Relaxed structures from a DFT study of As substituting for Si at the coincidence interface of tetragonal WSi2(110) with Si-terminated 3C-SiC(111)

They can include metastable forms and reference structures, such as a clean host or a free molecule. Learned potentials proposed many of the starting structures, and made any amorphous part.

A periodic cell (AsC36Si83W24), relaxed in r2SCAN with the first 30 atoms held:
144
Lattice="9.0288 0 0 4.4595 7.8506 0 -0.4558 -0.2653 24.1476" pbc="T T T"
Si -0.055 -0.036 20.827
Si 7.448 2.585 20.827
Si 1.467 2.605 20.884
Si 4.468 2.589 20.877
Si 2.936 5.221 20.877
Si 5.922 5.197 20.877
Si 2.953 -0.04 21.004
Si 5.972 -0.029 20.993
Si 8.93 5.203 21.004
C 8.975 1.719 21.373
C 4.418 4.322 21.438
C 2.96 1.753 21.627
C 5.986 1.76 21.574
C 7.391 4.273 21.568
C 10.493 4.323 21.627
C 5.844 6.931 21.568
C 8.92 6.942 21.581
C 11.993 6.951 21.574
Si 8.912 1.683 23.246
Si 4.374 4.296 23.319
Si 4.36 1.635 23.593
W 6.633 2.965 23.634
Si 11.082 5.598 23.593
W 4.332 6.918 23.634
Si 2.108 0.339 23.692
Si 6.671 0.378 23.738
W 2.113 2.98 23.669
Si 8.842 4.28 23.692
Si 6.616 5.601 23.697
W 8.863 6.909 23.809
Si 5.958 2.608 1.723
Si 10.48 2.596 1.688
Si 3.677 3.891 1.689
Si 8.196 3.871 1.744
Si 3.688 6.508 1.723
Si 5.891 7.831 1.744
W 3.71 1.279 1.803
W 8.225 1.283 1.811
W 5.934 5.205 1.786
W 10.451 5.209 1.803
Si 8.184 6.514 1.808
Si 10.44 7.827 1.808
Si 2.588 0.634 4.025
Si 7.115 0.638 4.028
Si 4.825 1.932 4.025
Si 9.342 1.934 4.036
W 2.561 3.242 4.03
W 7.077 3.247 4.041
Si 4.817 4.556 4.009
Si 9.336 4.554 4.025
Si 7.049 5.854 4.017
Si 11.569 5.858 4.025
W 4.796 7.167 4.041
W 9.311 7.171 4.065
Si 3.655 3.879 6.246
Si 1.454 -0.028 6.303
Si 5.974 -0.026 6.319
W 3.706 1.288 6.301
W 8.226 1.284 6.297
Si 1.441 2.591 6.314
Si 5.968 2.583 6.296
Si 8.2 3.895 6.303
W 5.933 5.205 6.286
W 10.456 5.204 6.301
Si 3.67 6.53 6.296
Si 8.197 6.523 6.306
W 7.082 3.241 8.526
As 4.792 4.542 8.542
W 4.793 7.175 8.526
Si 2.583 0.646 8.606
Si 7.117 0.64 8.637
Si 4.837 1.876 8.61
Si 9.351 1.94 8.64
W 2.548 3.235 8.555
Si 9.342 4.544 8.606
Si 7.117 5.895 8.554
Si 11.526 5.897 8.61
W 9.32 7.177 8.553
W 5.943 5.211 10.642
Si 1.465 -0.035 10.827
W 3.714 1.282 10.827
W 8.22 1.282 10.804
Si 8.198 3.909 10.827
W 10.454 5.214 10.827
Si 8.177 6.512 10.846
Si 5.971 2.617 10.851
Si 3.642 3.872 10.921
Si 3.701 6.517 10.851
Si 5.977 -0.024 11.034
Si 1.432 2.586 11.115
Si 5.951 5.215 13.166
Si -0.074 0.027 13.275
Si 3.029 0.051 13.291
Si 4.404 2.518 13.276
Si 7.493 2.538 13.275
Si 2.842 5.201 13.276
Si 9.047 5.224 13.291
Si 5.981 -0.023 13.371
Si 1.447 2.593 13.461
C 4.423 4.325 13.837
C 7.482 4.333 13.858
C 5.941 6.981 13.858
C 5.958 1.727 13.958
C 11.951 6.944 13.958
C 8.943 6.956 13.988
C 2.947 1.726 14.082
C 8.97 1.717 14.051
C 10.463 4.325 14.082
Si 5.958 1.72 15.845
Si 4.433 4.331 15.768
Si 7.467 4.337 15.794
Si 11.944 6.946 15.845
Si 5.937 6.966 15.794
Si 2.96 1.72 15.924
Si 8.97 1.716 15.909
Si 10.463 4.34 15.924
Si 8.938 6.953 15.866
C 5.946 3.475 16.432
C 4.436 6.069 16.432
C 1.455 0.834 16.517
C 4.471 0.835 16.53
C 7.455 0.835 16.493
C 2.96 3.474 16.512
C 8.951 3.469 16.517
C 7.433 6.077 16.475
C 10.441 6.09 16.53
Si 5.946 3.466 18.329
Si 4.429 6.073 18.329
Si 1.456 0.839 18.387
Si 4.465 0.827 18.416
Si 7.456 0.835 18.368
Si 2.954 3.47 18.375
Si 8.955 3.467 18.387
Si 7.437 6.079 18.389
Si 10.431 6.088 18.416
C -0.057 -0.041 18.963
C 1.456 2.598 19.004
C 4.454 2.578 19.003
C 7.443 2.586 18.963
C 2.92 5.215 19.003
C 5.932 5.203 18.99
C 2.946 -0.03 19.075
C 5.977 -0.026 19.082
C 8.936 5.192 19.075

A slab (AsC36Si83W24, net moment 3.7 μB), relaxed in r2SCAN with the first 30 atoms held:
144
Lattice="9.0288 0 0 4.4595 7.8506 0 0 0 34.72" pbc="T T F"
Si 7.448 2.585 14.011
Si 13.433 7.814 14.011
Si 4.469 2.589 14.061
Si 10.497 2.604 14.068
Si 5.922 5.197 14.061
Si 11.966 5.221 14.061
Si 8.931 5.202 14.188
Si 7.412 7.81 14.188
Si 10.431 7.822 14.177
C 8.975 1.719 14.557
C 4.418 4.321 14.622
C 2.96 1.752 14.811
C 5.986 1.759 14.758
C 7.391 4.272 14.752
C 10.493 4.323 14.811
C 5.844 6.931 14.752
C 8.92 6.942 14.765
C 11.994 6.95 14.758
Si 8.912 1.682 16.43
Si 4.374 4.296 16.503
Si 4.36 1.635 16.777
W 6.633 2.964 16.818
Si 11.082 5.598 16.777
W 4.332 6.918 16.818
Si 2.108 0.339 16.876
Si 6.671 0.378 16.922
W 2.113 2.98 16.853
Si 8.843 4.28 16.876
Si 6.616 5.601 16.881
W 8.863 6.908 16.993
As 2.936 3.459 4.606
Si 10.419 7.814 6.446
Si 7.472 2.617 6.462
Si 1.56 2.658 6.494
Si 4.354 2.657 6.474
Si 2.939 5.087 6.474
Si 4.445 7.819 6.462
Si 2.984 0 6.57
Si 5.939 5.207 6.554
Si 8.98 5.209 6.57
C 5.929 1.74 7.007
C 9.018 1.744 7.02
C 11.948 6.91 7.007
C 7.46 4.339 7.139
C 5.936 6.958 7.139
C 2.965 1.711 7.238
C 4.462 4.347 7.215
C 10.459 4.348 7.238
C 8.945 6.956 7.16
Si 5.945 1.724 8.969
Si 8.993 1.729 8.978
Si 7.457 4.336 9.045
Si 11.943 6.933 8.969
Si 5.932 6.956 9.045
Si 2.964 1.714 9.086
Si 4.45 4.34 9.059
Si 10.462 4.345 9.086
Si 8.943 6.955 9.055
C 7.469 0.842 9.567
C 1.449 0.848 9.672
C 4.477 0.84 9.693
C 2.95 3.467 9.693
C 5.953 3.452 9.652
C 8.96 3.455 9.672
C 4.42 6.085 9.652
C 7.441 6.081 9.689
C 10.449 6.092 9.693
Si 7.463 0.839 11.506
Si 5.949 3.453 11.535
Si 4.419 6.082 11.535
Si 1.451 0.848 11.561
Si 4.467 0.83 11.592
Si 2.948 3.466 11.563
Si 8.961 3.457 11.561
Si 7.441 6.081 11.594
Si 10.436 6.088 11.592
C 7.451 2.578 12.135
C 13.428 7.82 12.135
C 4.45 2.576 12.186
C 10.483 2.596 12.184
C 5.93 5.201 12.172
C 8.942 5.187 12.247
C 11.945 5.212 12.186
C 7.405 7.827 12.247
C 10.443 7.828 12.239
Si 10.026 2.33 19.028
Si 3.222 3.625 19.023
W 3.254 1.013 19.134
W 7.769 1.016 19.143
Si 5.502 2.343 19.059
Si 7.74 3.605 19.079
W 5.479 4.939 19.118
W 9.995 4.943 19.134
Si 7.726 6.247 19.143
Si 12.262 6.241 19.059
Si 5.436 7.564 19.079
Si 9.984 7.561 19.142
Si 2.133 0.367 21.361
Si 6.659 0.37 21.362
Si 4.369 1.668 21.364
Si 8.89 1.669 21.368
W 2.111 2.978 21.37
W 6.623 2.977 21.379
Si 4.36 4.287 21.354
Si 8.88 4.287 21.361
Si 6.591 5.586 21.359
Si 11.116 5.589 21.364
W 4.338 6.902 21.379
W 8.855 6.903 21.398
W 3.255 1.009 23.632
W 7.774 1.02 23.645
Si 5.502 2.324 23.637
Si 10.02 2.327 23.634
Si 3.226 3.627 23.645
Si 7.751 3.632 23.642
W 5.484 4.942 23.623
W 9.993 4.946 23.632
Si 7.732 6.25 23.645
Si 12.246 6.25 23.637
Si 5.465 7.559 23.642
Si 9.979 7.558 23.651
W 2.135 2.992 25.836
Si 6.66 0.371 25.944
Si 4.367 1.665 25.937
W 6.62 2.983 25.871
Si 4.352 4.283 25.906
Si 6.61 5.597 25.907
Si 11.112 5.589 25.937
W 4.342 6.897 25.871
W 8.857 6.905 25.886
Si 2.114 0.394 25.961
Si 8.906 1.678 25.966
Si 8.894 4.257 25.961
W 5.463 4.929 28.017
W 3.244 0.999 28.086
W 7.781 1.024 28.078
W 9.978 4.941 28.086
Si 5.515 2.366 28.192
Si 3.185 3.604 28.188
Si 7.679 3.647 28.225
Si 7.711 6.238 28.189
Si 12.289 6.24 28.192
Si 5.442 7.49 28.225
Si 9.958 7.546 28.182

A slab (AsC36Si83W24, net moment 8.7 μB), relaxed in r2SCAN with the first 30 atoms held:
144
Lattice="9.0288 0 0 4.4595 7.8506 0 0 0 34.72" pbc="T T F"
Si 7.448 2.585 14.011
Si 13.433 7.814 14.011
Si 4.469 2.589 14.061
Si 10.497 2.604 14.068
Si 5.922 5.197 14.061
Si 11.966 5.221 14.061
Si 8.931 5.202 14.188
Si 7.412 7.81 14.188
Si 10.431 7.822 14.177
C 8.975 1.719 14.557
C 4.418 4.321 14.622
C 2.96 1.752 14.811
C 5.986 1.759 14.758
C 7.391 4.272 14.752
C 10.493 4.323 14.811
C 5.844 6.931 14.752
C 8.92 6.942 14.765
C 11.994 6.95 14.758
Si 8.912 1.682 16.43
Si 4.374 4.296 16.503
Si 4.36 1.635 16.777
W 6.633 2.964 16.818
Si 11.082 5.598 16.777
W 4.332 6.918 16.818
Si 2.108 0.339 16.876
Si 6.671 0.378 16.922
W 2.113 2.98 16.853
Si 8.843 4.28 16.876
Si 6.616 5.601 16.881
W 8.863 6.908 16.993
Si 4.46 2.591 6.5
Si 7.47 2.596 6.519
Si 10.482 2.596 6.518
Si 5.953 5.215 6.507
Si 8.958 5.214 6.513
Si 11.963 5.213 6.5
Si 7.436 7.828 6.513
Si 10.441 7.827 6.509
Si 13.455 7.827 6.519
C 2.962 1.72 7.138
C 5.965 1.719 7.133
C 8.979 1.721 7.139
C 4.446 4.337 7.113
C 7.457 4.34 7.141
C 10.466 4.34 7.138
C 5.935 6.954 7.141
C 8.941 6.954 7.145
C 11.948 6.952 7.133
Si 2.961 1.718 9.036
Si 5.96 1.715 9.031
Si 8.976 1.719 9.038
Si 4.443 4.336 9.01
Si 7.455 4.34 9.04
Si 10.463 4.341 9.036
Si 11.943 6.949 9.031
Si 5.934 6.952 9.04
Si 8.938 6.952 9.043
C 5.945 3.463 9.648
C 4.426 6.072 9.648
C 1.459 0.846 9.667
C 4.463 0.838 9.685
C 7.467 0.841 9.655
C 2.947 3.465 9.654
C 8.964 3.465 9.667
C 7.442 6.081 9.689
C 10.441 6.081 9.685
Si 7.463 0.839 11.543
Si 2.947 3.465 11.542
Si 5.946 3.46 11.534
Si 4.424 6.075 11.534
Si 1.458 0.847 11.559
Si 4.46 0.829 11.589
Si 8.964 3.464 11.559
Si 7.442 6.081 11.593
Si 10.431 6.082 11.589
C 7.451 2.586 12.139
C 13.436 7.815 12.139
C 4.448 2.577 12.179
C 10.484 2.597 12.178
C 5.933 5.203 12.176
C 11.945 5.209 12.179
C 10.437 7.824 12.243
C 8.94 5.188 12.251
C 7.405 7.826 12.251
Si 10.025 2.33 19.028
Si 3.221 3.625 19.024
W 3.253 1.013 19.134
W 7.767 1.016 19.143
Si 5.501 2.343 19.059
Si 7.739 3.604 19.079
W 5.478 4.938 19.117
W 9.995 4.942 19.134
Si 7.726 6.247 19.143
Si 12.261 6.241 19.059
Si 5.435 7.564 19.079
Si 9.984 7.561 19.142
Si 2.132 0.366 21.362
Si 6.657 0.37 21.36
Si 4.367 1.667 21.366
Si 8.888 1.668 21.369
W 2.109 2.977 21.369
W 6.621 2.977 21.379
Si 4.358 4.287 21.352
Si 8.878 4.287 21.362
Si 6.59 5.586 21.356
Si 11.113 5.588 21.366
W 4.337 6.901 21.379
W 8.853 6.903 21.397
W 3.252 1.009 23.631
W 7.773 1.019 23.644
Si 5.501 2.321 23.637
Si 10.019 2.327 23.632
Si 3.219 3.624 23.642
Si 7.748 3.633 23.642
W 5.481 4.94 23.622
W 9.99 4.944 23.631
Si 7.73 6.249 23.647
Si 12.242 6.252 23.637
Si 5.464 7.558 23.642
Si 9.975 7.556 23.651
W 2.137 2.994 25.845
Si 6.645 0.363 25.942
Si 4.365 1.657 25.943
Si 8.89 1.669 25.945
W 6.617 2.98 25.868
Si 4.367 4.292 25.873
Si 6.607 5.596 25.906
Si 11.104 5.592 25.943
W 4.337 6.896 25.868
W 8.85 6.901 25.881
Si 2.114 0.397 25.975
Si 8.896 4.256 25.975
W 5.479 4.939 28.019
W 3.227 1.022 28.119
W 7.751 1.007 28.069
Si 3.272 3.655 28.104
W 9.989 4.916 28.119
Si 5.538 2.353 28.194
Si 7.669 3.612 28.237
Si 7.744 6.258 28.179
Si 12.288 6.268 28.194
Si 5.406 7.499 28.237
Si 9.952 7.543 28.199
As 1.605 2.684 29.449
